Relaxed structures from a DFT study of the aqueous oxidation of the Si-Ge bond of SiH(GeH3)(SiH3)-GeH3 (a cluster model of SiGe) by HO2⁻; 3 further explicit waters, multistep oxidation

They can include metastable forms and fragments. Learned potentials proposed many of the starting structures.

The reactants' complex (2 Ge, 17 H, 5 O and 2 Si atoms, charge -1, singlet), relaxed in B3LYP-D4 in a continuum of water:
26
pbc="F F F"
Si -0.144 -0.35 -2.394
Si 1.806 -0.899 -1.214
Ge 2.293 0.567 0.612
Ge 1.691 -3.144 -0.396
O -1.435 1.251 0.994
O -1.08 1.801 2.302
O -0.568 3.075 -0.682
O -4.026 1.702 0.83
O -1.606 -1.336 1.446
H -0.382 -1.378 -3.445
H -0.004 0.969 -3.065
H -1.329 -0.314 -1.503
H 2.945 -0.824 -2.174
H 2.15 2.054 0.229
H 1.364 0.277 1.809
H 3.745 0.335 1.084
H 0.62 -3.272 0.708
H 1.332 -4.134 -1.524
H 3.044 -3.572 0.211
H -0.146 1.544 2.392
H 0.381 2.904 -0.776
H -0.889 2.359 -0.046
H -3.038 1.519 0.908
H -4.451 0.947 1.262
H -0.763 -1.732 1.18
H -1.507 -0.352 1.251

The products' complex (2 Ge, 17 H, 5 O and 2 Si atoms, charge -1, singlet), relaxed in B3LYP-D4 in a continuum of water:
26
pbc="F F F"
Si 0.397 -0.025 3.004
Si 0.42 -1.413 1.095
Ge -1.705 -2.539 1.036
Ge -1.546 2.293 -0.381
O 0.706 -0.587 -0.264
O 0.228 1.985 -0.163
O -0.868 -0.953 -2.377
O 2.897 -0.381 -1.695
O 2.061 2.271 -2.232
H 1.633 0.803 3.116
H -0.76 0.913 2.989
H 0.292 -0.834 4.252
H 1.444 -2.478 1.356
H -2.015 -3.27 2.367
H -1.796 -3.605 -0.084
H -2.871 -1.549 0.796
H -1.74 3.766 0.011
H -2.323 1.337 0.54
H -1.909 2.052 -1.86
H 1.368 2.292 -1.531
H -1.336 -0.114 -2.497
H -0.288 -0.806 -1.576
H 2.796 -0.989 -2.442
H 2.076 -0.523 -1.13
H 2.426 1.363 -2.148
H 0.414 0.992 -0.183

An intermediate (2 Ge, 17 H, 5 O and 2 Si atoms, charge -1, singlet), relaxed in B3LYP-D4 in a continuum of water:
26
pbc="F F F"
Si 0.855 -1.938 -1.062
Si 0.367 -0.677 0.847
Ge 0.082 -2.894 2.166
Ge -1.933 -0.133 1.301
O 1.885 1.285 -0.369
O 0.506 1.008 0.024
O -0.139 3.232 1.461
O -1.031 1.34 -2.215
O 1.539 1.78 -3.062
H 2.018 -2.842 -0.83
H 1.15 -1.166 -2.303
H -0.31 -2.817 -1.369
H 1.468 -0.338 1.794
H -0.339 -2.719 3.669
H -0.93 -3.996 1.689
H 1.405 -3.729 2.315
H -2.174 -0.047 2.828
H -2.832 -1.284 0.788
H -2.493 1.178 0.694
H 1.801 1.456 -1.343
H 0.079 2.413 0.949
H -1.07 3.116 1.704
H -0.564 1.235 -1.347
H -1.608 2.109 -2.099
H 1.71 2.711 -3.268
H 0.559 1.714 -2.961
